Relaxed structures from a DFT study of Mg in place of Al at the 180° domain wall on (21-30) in wurtzite AlN

They can include metastable forms and reference structures, such as a clean host or a free molecule. Learned potentials proposed many of the starting structures, and made any amorphous part.

The defect with the wall at one place (Al161MgN162, charge -1), relaxed in r2SCAN+rVV10:
324
Lattice="14.9181 0 0 0 8.2116 0 -0.0002 2.931 27.5021" pbc="T T T"
N 2.644 0.241 0.375
N 7.615 0.24 0.374
N 12.588 0.241 0.374
Al 4.558 0.253 0.382
Al 9.53 0.253 0.38
Al 14.503 0.253 0.381
N 0.156 1.984 0.714
Al 2.071 1.971 0.718
N 5.129 1.985 0.715
Al 7.044 1.971 0.718
N 10.1 1.985 0.714
Al 12.016 1.971 0.717
N 2.64 5.527 1.396
Al 4.559 5.53 1.407
N 7.611 5.527 1.395
Al 9.531 5.53 1.405
N 12.583 5.527 1.395
Al 14.504 5.531 1.405
N 0.169 7.279 1.709
Al 2.056 7.273 1.704
N 5.142 7.28 1.711
Al 7.029 7.273 1.703
N 10.114 7.279 1.71
Al 12 7.273 1.703
N 2.653 2.591 2.388
Al 4.543 2.589 2.386
N 7.625 2.59 2.388
Al 9.515 2.589 2.385
N 12.597 2.591 2.386
Al 14.488 2.589 2.384
N 0.167 4.342 2.723
Al 2.058 4.347 2.723
N 5.139 4.342 2.728
Al 7.031 4.347 2.724
N 10.111 4.342 2.726
Al 12.002 4.347 2.722
N 2.648 7.867 3.399
Al 4.544 7.869 3.409
N 7.62 7.867 3.399
Al 9.517 7.869 3.407
N 12.592 7.867 3.397
Al 14.489 7.869 3.406
N 0.161 1.415 3.735
Al 2.059 1.413 3.744
N 5.134 1.416 3.74
Al 7.032 1.413 3.745
N 10.107 1.415 3.738
Al 12.004 1.413 3.743
N 2.649 4.932 4.415
Al 4.545 4.932 4.425
N 7.62 4.931 4.417
Al 9.517 4.931 4.423
N 12.592 4.931 4.414
Al 14.489 4.933 4.418
N 0.161 6.692 4.749
Al 2.06 6.692 4.756
N 5.135 6.692 4.754
Al 7.033 6.692 4.757
N 10.106 6.691 4.752
Al 12.006 6.692 4.756
N 2.648 2.001 5.431
Al 4.545 2 5.438
N 7.621 2 5.432
Al 9.519 1.999 5.436
N 12.592 2 5.429
Al 14.491 2 5.433
N 0.162 3.759 5.757
Al 2.059 3.76 5.774
N 5.136 3.759 5.771
Al 7.033 3.76 5.776
N 10.106 3.758 5.768
Al 12.004 3.759 5.773
N 2.648 7.279 6.445
N 7.621 7.279 6.446
N 12.592 7.278 6.444
Al 14.491 7.278 6.45
Al 4.545 7.278 6.454
Al 9.519 7.278 6.453
N 0.161 0.825 6.776
Al 2.058 0.827 6.791
N 5.135 0.826 6.785
Al 7.032 0.826 6.791
N 10.107 0.826 6.783
Al 12.006 0.826 6.79
N 2.651 4.347 7.457
Al 4.546 4.346 7.47
N 7.622 4.346 7.462
Al 9.52 4.345 7.468
N 12.589 4.345 7.458
Al 14.488 4.346 7.454
N 0.161 6.101 7.79
Al 2.058 6.104 7.806
N 5.137 6.106 7.802
Al 7.034 6.106 7.808
N 10.106 6.105 7.8
Al 12.004 6.104 7.806
N 2.649 1.414 8.476
Al 4.545 1.413 8.486
N 7.624 1.413 8.477
Al 9.522 1.412 8.484
N 12.593 1.412 8.475
Al 14.495 1.412 8.48
N 0.161 3.178 8.782
Al 2.056 3.176 8.82
N 5.141 3.171 8.815
Al 7.036 3.172 8.823
N 10.106 3.172 8.813
Al 12.007 3.172 8.826
N 2.652 6.692 9.491
Al 4.548 6.692 9.504
N 7.624 6.692 9.495
Al 9.524 6.69 9.503
N 12.589 6.686 9.493
Al 14.491 6.681 9.495
N 0.161 8.431 9.806
N 10.106 8.45 9.829
Al 12.006 8.449 9.837
Al 2.054 8.45 9.835
N 5.14 8.453 9.831
Al 7.035 8.453 9.836
N 2.667 3.766 10.497
Al 4.554 3.762 10.514
N 7.621 3.758 10.509
Al 9.52 3.758 10.514
N 12.588 3.755 10.509
Al 14.494 3.751 10.498
N 0.161 5.518 10.845
Al 2.057 5.515 10.852
N 5.144 5.52 10.851
Al 7.036 5.517 10.852
N 10.104 5.517 10.853
Al 12.006 5.51 10.857
N 2.669 9.034 11.52
Al 4.549 9.036 11.536
N 7.625 9.04 11.524
Al 9.519 9.038 11.533
N 12.592 9.033 11.52
Al 14.492 9.045 11.509
N 0.205 2.543 11.723
Al 2.045 2.579 11.844
N 10.1 2.578 11.85
N 5.145 2.584 11.868
Al 7.039 2.586 11.88
Al 12.004 2.58 11.89
N 2.669 6.112 12.535
N 7.628 6.106 12.544
N 12.592 6.1 12.545
Al 4.546 6.112 12.553
Al 9.517 6.114 12.559
Al 14.487 6.125 12.56
N 0.147 7.88 12.846
Al 2.06 7.856 12.847
N 5.134 7.857 12.859
Al 7.049 7.855 12.856
N 10.093 7.862 12.861
Al 12.022 7.852 12.858
N 2.619 3.193 13.532
Al 4.535 3.203 13.536
N 7.636 3.187 13.542
Al 9.58 3.195 13.548
Mg 14.565 3.191 13.536
N 12.458 3.153 13.577
Al 2.049 4.943 13.876
N 5.135 4.927 13.879
Al 7.054 4.914 13.878
N 10.087 4.948 13.892
Al 12.022 4.901 13.886
N 0.185 5.06 13.905
N 2.172 8.44 14.633
N 12.11 8.433 14.644
Al 5.222 8.469 14.636
N 7.138 8.456 14.637
Al 10.208 8.461 14.644
Al 0.244 8.443 14.653
Al 2.713 1.973 14.969
N 4.641 1.987 14.971
Al 7.723 1.974 14.972
N 9.625 1.976 14.987
Al 12.706 1.963 14.98
N 14.578 1.898 15.078
Al 0.267 5.53 15.672
N 2.203 5.52 15.676
Al 5.22 5.527 15.659
N 7.142 5.527 15.659
Al 10.201 5.531 15.666
N 12.114 5.522 15.671
Al 2.758 7.27 15.964
N 4.649 7.282 15.973
Al 7.727 7.273 15.96
N 9.611 7.279 15.98
Al 12.712 7.264 15.967
N 14.593 7.262 16.007
Al 5.237 2.585 16.637
N 7.129 2.587 16.649
Al 10.222 2.586 16.646
Al 0.262 2.565 16.662
N 2.164 2.585 16.662
N 12.102 2.584 16.67
Al 2.758 4.339 16.988
N 4.653 4.338 16.996
Al 7.725 4.344 16.978
N 9.614 4.34 16.994
Al 12.708 4.337 16.98
N 14.599 4.333 17.005
Al 0.268 7.869 17.676
N 2.169 7.865 17.672
Al 5.241 7.866 17.664
N 7.137 7.865 17.666
Al 10.217 7.868 17.666
N 12.111 7.863 17.673
Al 2.753 9.622 18.006
N 4.653 9.624 18.008
Al 7.725 9.623 17.999
N 9.62 9.625 18.011
Al 12.706 9.621 18.008
N 14.6 9.618 18.05
Al 0.27 4.925 18.685
N 2.169 4.927 18.693
Al 5.243 4.928 18.681
N 7.139 4.929 18.684
Al 10.217 4.928 18.679
N 12.113 4.927 18.688
Al 2.753 6.688 19.016
N 4.654 6.689 19.022
Al 7.727 6.69 19.012
N 9.625 6.689 19.022
Al 12.702 6.687 19.016
N 14.601 6.685 19.034
Al 0.272 10.208 19.714
N 2.171 10.209 19.71
Al 5.241 10.209 19.694
N 7.138 10.21 19.7
Al 10.215 10.208 19.695
N 12.11 10.208 19.71
Al 2.756 3.757 20.037
N 4.655 3.756 20.041
Al 7.729 3.757 20.031
N 9.625 3.757 20.04
Al 12.702 3.755 20.034
N 14.6 3.756 20.05
Al 0.27 7.275 20.716
N 2.169 7.276 20.72
Al 5.242 7.275 20.709
N 7.14 7.276 20.714
Al 10.216 7.276 20.709
N 12.113 7.275 20.718
Al 7.728 9.035 21.047
Al 2.758 9.034 21.053
N 4.656 9.035 21.056
N 9.625 9.034 21.056
Al 12.703 9.034 21.053
N 14.6 9.032 21.071
Al 0.27 4.344 21.733
N 2.169 4.343 21.736
Al 5.243 4.342 21.727
N 7.14 4.343 21.73
Al 10.216 4.342 21.726
N 12.113 4.343 21.734
Al 2.757 6.102 22.067
N 4.655 6.102 22.07
Al 7.729 6.103 22.063
N 9.627 6.102 22.069
Al 12.702 6.102 22.066
N 14.6 6.102 22.076
Al 5.242 9.621 22.746
N 7.141 9.622 22.748
Al 10.214 9.621 22.745
Al 0.27 9.621 22.754
N 2.17 9.622 22.753
N 12.113 9.622 22.752
Al 2.758 3.171 23.081
N 4.655 3.171 23.086
Al 7.731 3.171 23.077
N 9.627 3.171 23.085
Al 12.703 3.17 23.079
N 14.6 3.171 23.09
Al 0.27 6.689 23.761
N 2.169 6.687 23.765
Al 5.243 6.689 23.757
N 7.141 6.687 23.761
Al 10.215 6.689 23.757
N 12.113 6.687 23.764
Al 2.759 8.444 24.097
N 4.656 8.447 24.104
Al 7.731 8.445 24.094
N 9.627 8.447 24.103
Al 12.703 8.444 24.096
N 14.6 8.446 24.109
Al 0.272 3.756 24.782
N 2.164 3.76 24.777
Al 5.245 3.755 24.779
N 7.136 3.76 24.774
Al 10.217 3.755 24.778
N 12.108 3.76 24.776
Al 2.76 5.514 25.118
N 4.65 5.512 25.114
Al 7.732 5.513 25.116
N 9.622 5.512 25.113
Al 12.704 5.513 25.117
N 14.595 5.512 25.117
Al 0.274 9.041 25.802
N 2.161 9.034 25.794
Al 5.247 9.041 25.799
N 7.133 9.034 25.791
Al 10.218 9.041 25.799
N 12.105 9.034 25.793
Al 2.744 10.784 26.098
N 4.664 10.787 26.107
Al 7.716 10.784 26.096
N 9.635 10.787 26.106
Al 12.688 10.783 26.097
N 14.609 10.786 26.108
Al 0.259 6.131 26.785
N 2.174 6.118 26.789
Al 5.231 6.131 26.785
N 7.146 6.117 26.787
Al 10.203 6.131 26.784
N 12.118 6.118 26.788
Al 2.745 7.849 27.122
Al 7.717 7.849 27.121
Al 12.689 7.849 27.121
N 4.66 7.862 27.128
N 9.631 7.861 27.127
N 14.604 7.861 27.128

The defect with the wall at one place (Al161MgN162, charge -1), relaxed in r2SCAN+rVV10:
324
Lattice="14.9181 0 0 0 8.2116 0 -0.0002 2.931 27.5021" pbc="T T T"
N 2.644 0.241 0.375
N 7.616 0.24 0.374
N 12.588 0.241 0.373
Al 4.558 0.253 0.382
Al 9.53 0.253 0.381
Al 14.503 0.253 0.381
N 0.156 1.985 0.714
Al 2.071 1.971 0.719
N 5.129 1.985 0.715
Al 7.044 1.971 0.718
N 10.101 1.985 0.714
Al 12.016 1.971 0.717
N 2.639 5.527 1.397
Al 4.559 5.53 1.407
N 7.611 5.527 1.396
Al 9.531 5.53 1.405
N 12.583 5.527 1.394
Al 14.504 5.53 1.405
N 0.169 7.279 1.709
Al 2.055 7.273 1.704
N 5.142 7.28 1.711
Al 7.028 7.273 1.703
N 10.114 7.279 1.71
Al 12 7.273 1.702
N 2.652 2.59 2.388
Al 4.542 2.589 2.387
N 7.624 2.59 2.388
Al 9.515 2.588 2.385
N 12.597 2.59 2.386
Al 14.488 2.589 2.384
N 0.166 4.342 2.724
Al 2.058 4.347 2.724
N 5.139 4.342 2.729
Al 7.03 4.346 2.724
N 10.11 4.342 2.726
Al 12.002 4.347 2.722
N 2.647 7.867 3.399
Al 4.543 7.869 3.409
N 7.619 7.866 3.399
Al 9.516 7.868 3.407
N 12.592 7.866 3.397
Al 14.489 7.869 3.406
N 0.161 1.415 3.736
Al 2.058 1.413 3.745
N 5.134 1.415 3.741
Al 7.031 1.413 3.745
N 10.106 1.415 3.738
Al 12.004 1.413 3.743
N 2.648 4.931 4.416
Al 4.544 4.931 4.426
N 7.619 4.931 4.417
Al 9.516 4.931 4.423
N 12.591 4.931 4.413
Al 14.489 4.932 4.419
N 0.16 6.691 4.749
Al 2.059 6.692 4.757
N 5.133 6.691 4.754
Al 7.032 6.692 4.757
N 10.105 6.691 4.751
Al 12.005 6.692 4.755
N 2.647 1.999 5.432
Al 4.544 1.999 5.439
N 7.62 1.999 5.432
Al 9.517 1.999 5.436
N 12.592 1.999 5.429
Al 14.49 2 5.434
N 0.161 3.759 5.759
Al 2.058 3.759 5.776
N 5.134 3.758 5.772
Al 7.031 3.759 5.776
N 10.105 3.757 5.768
Al 12.003 3.759 5.772
N 2.647 7.278 6.446
N 7.62 7.278 6.446
N 12.591 7.278 6.442
Al 14.49 7.278 6.45
Al 4.544 7.277 6.454
Al 9.518 7.278 6.451
N 0.16 0.825 6.778
Al 2.057 0.826 6.793
N 5.133 0.825 6.787
Al 7.031 0.826 6.792
N 10.106 0.825 6.783
Al 12.005 0.826 6.79
N 2.649 4.345 7.461
Al 4.544 4.344 7.472
N 7.62 4.345 7.463
Al 9.518 4.344 7.468
N 12.589 4.345 7.456
Al 14.488 4.345 7.456
N 0.159 6.101 7.789
Al 2.056 6.104 7.807
N 5.135 6.104 7.801
Al 7.032 6.104 7.806
N 10.105 6.104 7.797
Al 12.003 6.103 7.804
N 2.646 1.413 8.479
Al 4.543 1.412 8.488
N 7.622 1.412 8.478
Al 9.52 1.412 8.484
N 12.591 1.412 8.475
Al 14.493 1.413 8.483
N 0.159 3.177 8.788
Al 2.054 3.174 8.826
N 5.137 3.17 8.818
Al 7.032 3.171 8.823
N 10.104 3.171 8.813
Al 12.005 3.172 8.823
N 2.649 6.69 9.491
Al 4.543 6.69 9.502
N 7.623 6.691 9.491
Al 9.521 6.689 9.499
N 12.588 6.688 9.488
Al 14.489 6.682 9.494
N 0.158 8.432 9.811
Al 2.053 8.449 9.842
N 5.138 8.449 9.832
Al 7.033 8.449 9.838
N 10.105 8.447 9.829
Al 12.006 8.448 9.838
Al 14.496 3.75 10.507
N 2.662 3.765 10.506
Al 4.55 3.759 10.521
N 7.618 3.759 10.51
Al 9.517 3.757 10.516
N 12.587 3.759 10.505
N 0.159 5.52 10.843
N 5.141 5.521 10.848
Al 7.033 5.519 10.85
N 10.103 5.519 10.849
Al 2.055 5.517 10.855
Al 12.006 5.516 10.853
N 2.663 9.027 11.525
Al 4.549 9.036 11.532
N 7.619 9.032 11.526
Al 9.517 9.037 11.527
N 12.585 9.032 11.521
Al 14.493 9.047 11.511
N 0.197 2.548 11.745
Al 2.044 2.576 11.853
N 5.139 2.584 11.873
Al 7.037 2.582 11.872
N 10.088 2.579 11.854
Al 11.996 2.583 11.873
N 2.665 6.111 12.537
N 7.624 6.107 12.539
N 12.586 6.11 12.539
Al 4.546 6.103 12.551
Al 9.516 6.107 12.551
Al 14.489 6.117 12.557
N 0.161 7.882 12.871
Al 2.05 7.863 12.888
N 5.148 7.858 12.882
Al 7.032 7.859 12.888
N 10.105 7.864 12.883
Al 12.003 7.863 12.888
N 2.639 3.169 13.564
Al 4.525 3.177 13.572
N 7.642 3.167 13.561
Al 9.544 3.175 13.572
N 12.465 3.165 13.562
Mg 14.495 3.171 13.577
Al 2.048 4.934 13.87
N 5.133 4.92 13.875
Al 7.055 4.915 13.868
N 10.071 4.941 13.886
Al 12.008 4.913 13.868
N 0.18 5.045 13.898
N 2.663 8.458 14.555
Al 4.565 8.479 14.553
N 7.61 8.458 14.561
Al 9.527 8.473 14.561
N 12.573 8.451 14.567
Al 14.502 8.465 14.57
Al 2.05 1.971 14.905
N 5.138 2 14.898
Al 7.054 1.987 14.892
N 10.075 1.987 14.921
Al 12.007 1.982 14.89
N 0.187 1.905 15.002
Al 0.268 5.539 15.66
N 2.197 5.52 15.67
Al 5.227 5.529 15.651
N 7.143 5.515 15.653
Al 10.196 5.53 15.659
N 12.102 5.513 15.659
Al 7.711 7.247 15.993
Al 12.687 7.24 15.996
Al 2.752 7.252 15.991
N 4.672 7.266 15.994
N 9.623 7.261 16.001
N 14.589 7.252 16.02
Al 0.271 2.579 16.698
N 2.204 2.6 16.693
Al 5.225 2.593 16.677
N 7.147 2.589 16.678
Al 10.198 2.593 16.686
N 12.112 2.587 16.684
Al 2.77 4.341 16.984
N 4.659 4.347 16.995
Al 7.728 4.336 16.978
N 9.612 4.344 16.997
Al 12.713 4.331 16.969
N 14.599 4.338 16.998
Al 0.272 7.872 17.661
N 2.168 7.872 17.672
Al 5.247 7.865 17.661
N 7.137 7.865 17.673
Al 10.217 7.866 17.662
N 12.104 7.867 17.676
Al 2.763 9.627 18.004
N 4.657 9.618 18.015
Al 7.729 9.623 18
N 9.618 9.618 18.018
Al 12.706 9.623 18
N 14.595 9.618 18.041
Al 0.273 4.934 18.68
N 2.172 4.935 18.691
Al 5.246 4.935 18.683
N 7.142 4.932 18.685
Al 10.22 4.933 18.68
N 12.116 4.93 18.681
Al 2.755 6.693 19.019
N 4.655 6.693 19.026
Al 7.731 6.689 19.02
N 9.627 6.691 19.026
Al 12.705 6.689 19.017
N 14.603 6.692 19.03
Al 0.274 10.209 19.712
N 2.172 10.209 19.711
Al 5.245 10.209 19.701
N 7.142 10.208 19.704
Al 10.218 10.208 19.701
N 12.112 10.208 19.707
Al 2.757 3.759 20.033
N 4.657 3.757 20.039
Al 7.73 3.757 20.03
N 9.628 3.757 20.038
Al 12.704 3.757 20.028
N 14.603 3.759 20.044
Al 0.272 7.277 20.714
N 2.17 7.279 20.72
Al 5.243 7.277 20.712
N 7.141 7.277 20.718
Al 10.218 7.276 20.711
N 12.115 7.276 20.718
Al 2.759 9.037 21.055
N 4.657 9.036 21.06
Al 7.73 9.036 21.051
N 9.627 9.035 21.06
Al 12.704 9.036 21.052
N 14.601 9.035 21.068
Al 0.272 4.345 21.729
N 2.17 4.345 21.734
Al 5.244 4.343 21.727
N 7.142 4.344 21.73
Al 10.218 4.343 21.726
N 12.115 4.344 21.73
Al 2.758 6.103 22.066
N 4.656 6.103 22.071
Al 7.731 6.103 22.065
N 9.628 6.102 22.07
Al 12.704 6.102 22.065
N 14.602 6.103 22.074
Al 5.243 9.622 22.748
Al 10.216 9.622 22.747
Al 0.271 9.622 22.752
N 2.17 9.623 22.755
N 7.142 9.623 22.751
N 12.114 9.623 22.752
Al 2.759 3.172 23.08
N 4.656 3.172 23.086
Al 7.732 3.171 23.078
N 9.628 3.172 23.085
Al 12.704 3.171 23.077
N 14.601 3.172 23.088
Al 0.271 6.69 23.76
N 2.169 6.688 23.764
Al 5.244 6.689 23.759
N 7.142 6.687 23.763
Al 10.217 6.689 23.758
N 12.114 6.687 23.763
Al 2.759 8.445 24.098
N 4.656 8.447 24.105
Al 7.732 8.445 24.096
N 9.628 8.447 24.104
Al 12.704 8.445 24.096
N 14.601 8.447 24.108
Al 0.272 3.756 24.78
N 2.164 3.761 24.776
Al 5.245 3.756 24.78
N 7.137 3.76 24.774
Al 10.218 3.756 24.778
N 12.109 3.76 24.774
Al 2.76 5.514 25.118
N 4.651 5.512 25.115
Al 7.733 5.514 25.117
N 9.623 5.512 25.114
Al 12.705 5.514 25.117
N 14.596 5.512 25.116
Al 0.275 9.041 25.802
N 2.161 9.035 25.794
Al 5.247 9.041 25.801
N 7.134 9.034 25.792
Al 10.219 9.041 25.8
N 12.106 9.034 25.792
Al 2.744 10.784 26.098
N 4.664 10.787 26.107
Al 7.716 10.784 26.096
N 9.636 10.787 26.106
Al 12.689 10.784 26.096
N 14.609 10.787 26.107
Al 0.259 6.131 26.785
N 2.174 6.118 26.789
Al 5.231 6.131 26.785
N 7.146 6.117 26.788
Al 10.204 6.131 26.784
N 12.118 6.117 26.787
Al 2.745 7.849 27.123
Al 7.717 7.849 27.122
Al 12.69 7.849 27.121
N 4.66 7.862 27.129
N 9.631 7.862 27.128
N 14.604 7.861 27.128

The defect with the wall at one place (Al161MgN162, charge -1), relaxed in r2SCAN+rVV10:
324
Lattice="14.9181 0 0 0 8.2116 0 -0.0002 2.931 27.5021" pbc="T T T"
N 2.644 0.241 0.375
N 7.615 0.24 0.375
N 12.588 0.241 0.374
Al 4.558 0.253 0.382
Al 9.53 0.253 0.381
Al 14.503 0.253 0.381
N 0.156 1.984 0.714
Al 2.071 1.971 0.719
N 5.129 1.985 0.716
Al 7.044 1.971 0.719
N 10.101 1.985 0.714
Al 12.016 1.971 0.717
N 2.639 5.527 1.396
Al 4.559 5.53 1.407
N 7.611 5.527 1.396
Al 9.531 5.53 1.405
N 12.583 5.527 1.394
Al 14.504 5.53 1.405
N 0.169 7.279 1.709
Al 2.056 7.273 1.704
N 5.142 7.28 1.712
Al 7.028 7.273 1.704
N 10.114 7.279 1.71
Al 12.001 7.273 1.702
N 2.652 2.59 2.389
Al 4.543 2.588 2.387
N 7.625 2.59 2.389
Al 9.515 2.588 2.385
N 12.597 2.59 2.387
Al 14.488 2.588 2.385
N 0.166 4.342 2.723
Al 2.058 4.347 2.724
N 5.139 4.342 2.728
Al 7.03 4.346 2.724
N 10.111 4.341 2.726
Al 12.003 4.346 2.722
N 2.647 7.866 3.399
Al 4.544 7.868 3.409
N 7.62 7.866 3.399
Al 9.516 7.868 3.407
N 12.592 7.866 3.397
Al 14.489 7.869 3.406
N 0.161 1.415 3.737
Al 2.059 1.413 3.746
N 5.134 1.415 3.741
Al 7.032 1.412 3.746
N 10.106 1.415 3.739
Al 12.004 1.412 3.744
N 2.648 4.931 4.416
Al 4.544 4.931 4.426
N 7.62 4.931 4.417
Al 9.517 4.931 4.423
N 12.592 4.931 4.413
Al 14.489 4.932 4.419
N 0.161 6.691 4.75
Al 2.06 6.691 4.758
N 5.134 6.691 4.755
Al 7.033 6.691 4.758
N 10.106 6.691 4.752
Al 12.006 6.691 4.755
N 2.648 1.999 5.433
Al 4.545 1.999 5.44
N 7.62 1.999 5.433
Al 9.518 1.998 5.437
N 12.593 1.999 5.43
Al 14.491 1.999 5.435
N 0.162 3.758 5.759
Al 2.059 3.759 5.776
N 5.135 3.758 5.772
Al 7.032 3.759 5.776
N 10.106 3.757 5.768
Al 12.004 3.759 5.772
N 2.648 7.278 6.446
N 7.621 7.278 6.446
N 12.592 7.277 6.443
Al 4.545 7.277 6.455
Al 9.519 7.277 6.452
Al 14.491 7.278 6.451
N 0.161 0.825 6.779
Al 2.058 0.826 6.794
N 5.135 0.825 6.788
Al 7.032 0.825 6.793
N 10.107 0.825 6.784
Al 12.007 0.825 6.791
N 2.65 4.345 7.46
Al 4.545 4.344 7.472
N 7.622 4.345 7.462
Al 9.52 4.344 7.467
N 12.59 4.345 7.456
Al 14.489 4.345 7.456
N 0.161 6.101 7.791
Al 2.058 6.103 7.808
N 5.136 6.104 7.802
Al 7.033 6.104 7.808
N 10.106 6.103 7.798
Al 12.005 6.103 7.806
N 2.648 1.412 8.48
Al 4.544 1.412 8.489
N 7.623 1.411 8.479
Al 9.521 1.411 8.485
N 12.593 1.411 8.476
Al 14.495 1.412 8.484
N 0.161 3.177 8.786
Al 2.056 3.174 8.825
N 5.139 3.17 8.816
Al 7.034 3.171 8.822
N 10.106 3.171 8.812
Al 12.007 3.172 8.822
N 2.651 6.69 9.492
Al 4.545 6.691 9.503
N 7.625 6.691 9.493
Al 9.523 6.689 9.5
N 12.59 6.687 9.49
Al 14.491 6.681 9.496
N 0.16 8.431 9.813
Al 2.055 8.448 9.844
N 5.14 8.45 9.834
Al 7.034 8.449 9.839
N 10.107 8.447 9.831
Al 12.008 8.448 9.84
Al 14.497 3.749 10.503
N 2.665 3.764 10.503
Al 4.552 3.759 10.518
N 7.62 3.759 10.508
Al 9.518 3.757 10.512
N 12.589 3.758 10.502
N 0.161 5.517 10.845
N 5.144 5.519 10.849
N 10.106 5.517 10.85
Al 2.059 5.515 10.858
Al 7.036 5.518 10.854
Al 12.01 5.514 10.858
N 2.665 9.029 11.528
Al 4.552 9.035 11.537
N 7.62 9.034 11.529
Al 9.52 9.035 11.531
N 12.587 9.034 11.523
Al 14.497 9.046 11.516
N 0.201 2.548 11.739
N 10.089 2.581 11.85
Al 2.046 2.581 11.852
N 5.142 2.587 11.87
Al 7.04 2.586 11.871
Al 11.997 2.587 11.871
N 2.663 6.106 12.539
Al 4.55 6.104 12.546
N 7.622 6.101 12.543
Al 9.52 6.107 12.547
N 12.588 6.104 12.544
Al 14.498 6.117 12.557
N 0.159 7.883 12.877
Al 2.053 7.861 12.883
N 5.144 7.861 12.889
Al 7.034 7.858 12.883
N 10.104 7.866 12.887
Al 12.008 7.861 12.882
N 2.639 3.172 13.562
Al 4.53 3.169 13.568
N 7.641 3.173 13.56
Al 9.549 3.169 13.568
N 12.462 3.17 13.558
Mg 14.499 3.168 13.564
Al 2.044 4.942 13.91
N 5.146 4.924 13.899
Al 7.037 4.923 13.903
N 10.092 4.944 13.905
Al 11.994 4.919 13.904
N 0.202 5.049 13.923
N 2.665 8.44 14.58
N 7.628 8.444 14.579
N 12.59 8.439 14.583
Al 14.489 8.446 14.602
Al 4.543 8.455 14.586
Al 9.514 8.451 14.59
Al 2.046 1.975 14.895
N 5.133 1.99 14.891
Al 7.056 1.988 14.883
N 10.072 1.98 14.914
Al 12.01 1.986 14.882
N 0.178 1.906 14.993
N 2.663 5.538 15.585
Al 4.565 5.548 15.57
N 7.61 5.529 15.581
Al 9.527 5.545 15.576
N 12.575 5.524 15.585
Al 14.502 5.545 15.571
N 0.146 7.265 15.95
Al 2.057 7.262 15.908
N 5.138 7.279 15.919
Al 7.046 7.263 15.91
N 10.095 7.274 15.927
Al 12.017 7.258 15.911
Al 0.268 2.583 16.688
N 2.196 2.596 16.686
Al 5.226 2.596 16.667
N 7.143 2.582 16.671
Al 10.197 2.594 16.676
N 12.105 2.578 16.679
Al 2.753 4.324 17.008
N 4.673 4.333 17.011
Al 7.711 4.314 17.009
N 9.624 4.328 17.014
Al 12.692 4.307 17.005
N 14.602 4.321 17.018
Al 0.255 7.881 17.703
N 2.179 7.877 17.696
Al 5.229 7.874 17.694
N 7.15 7.87 17.695
Al 10.201 7.875 17.698
N 12.118 7.87 17.697
Al 2.763 9.622 17.996
N 4.652 9.623 18.011
Al 7.73 9.617 17.995
N 9.614 9.622 18.017
Al 12.707 9.617 17.996
N 14.59 9.624 18.04
Al 0.272 4.933 18.672
N 2.166 4.939 18.688
Al 5.246 4.934 18.676
N 7.136 4.935 18.689
Al 10.219 4.932 18.674
N 12.107 4.932 18.687
Al 2.756 6.696 19.013
N 4.65 6.688 19.027
Al 7.731 6.691 19.014
N 9.621 6.686 19.029
Al 12.705 6.689 19.012
N 14.595 6.686 19.034
Al 0.273 10.215 19.71
N 2.171 10.213 19.706
Al 5.244 10.214 19.698
N 7.14 10.212 19.701
Al 10.217 10.213 19.701
N 12.111 10.211 19.704
Al 2.756 3.76 20.033
N 4.655 3.761 20.039
Al 7.729 3.757 20.034
N 9.626 3.76 20.04
Al 12.703 3.757 20.033
N 14.601 3.763 20.045
Al 0.271 7.276 20.717
N 2.169 7.278 20.72
Al 5.243 7.277 20.714
N 7.14 7.276 20.718
Al 10.217 7.275 20.715
N 12.113 7.275 20.718
Al 2.756 9.038 21.05
Al 7.728 9.036 21.048
Al 12.702 9.036 21.049
N 4.655 9.037 21.056
N 9.626 9.035 21.057
N 14.6 9.035 21.064
Al 0.271 4.346 21.729
N 2.169 4.346 21.733
Al 5.242 4.344 21.727
N 7.14 4.345 21.732
Al 10.216 4.344 21.727
N 12.113 4.345 21.732
Al 2.756 6.105 22.066
N 4.654 6.103 22.071
Al 7.729 6.104 22.066
N 9.627 6.102 22.072
Al 12.702 6.103 22.066
N 14.6 6.104 22.075
Al 5.242 9.623 22.746
N 7.141 9.623 22.749
Al 10.215 9.622 22.746
N 12.113 9.623 22.75
Al 0.27 9.623 22.75
N 2.169 9.623 22.752
Al 2.758 3.172 23.079
N 4.655 3.172 23.085
Al 7.73 3.171 23.078
N 9.627 3.171 23.085
Al 12.703 3.171 23.078
N 14.6 3.172 23.087
Al 0.27 6.69 23.761
N 2.168 6.688 23.765
Al 5.243 6.69 23.759
N 7.141 6.687 23.763
Al 10.216 6.69 23.759
N 12.113 6.687 23.764
Al 2.759 8.446 24.096
N 4.655 8.448 24.104
Al 7.731 8.446 24.095
N 9.627 8.447 24.103
Al 12.703 8.445 24.095
N 14.6 8.448 24.106
Al 0.272 3.756 24.78
N 2.163 3.761 24.776
Al 5.244 3.756 24.779
N 7.136 3.76 24.775
Al 10.217 3.755 24.779
N 12.108 3.76 24.775
Al 2.76 5.514 25.118
N 4.65 5.512 25.115
Al 7.732 5.514 25.117
N 9.622 5.512 25.114
Al 12.705 5.514 25.117
N 14.595 5.512 25.116
Al 0.274 9.042 25.801
N 2.161 9.035 25.793
Al 5.246 9.041 25.8
N 7.133 9.034 25.792
Al 10.219 9.041 25.799
N 12.105 9.035 25.792
Al 2.744 10.785 26.097
N 4.664 10.787 26.107
Al 7.716 10.784 26.096
N 9.636 10.787 26.106
Al 12.689 10.784 26.096
N 14.609 10.787 26.107
Al 0.259 6.131 26.785
N 2.174 6.118 26.789
Al 5.231 6.131 26.785
N 7.146 6.117 26.788
Al 10.203 6.131 26.784
N 12.118 6.118 26.788
Al 2.745 7.85 27.122
Al 7.716 7.849 27.121
Al 12.689 7.849 27.12
N 4.659 7.862 27.128
N 9.631 7.862 27.127
N 14.604 7.862 27.127
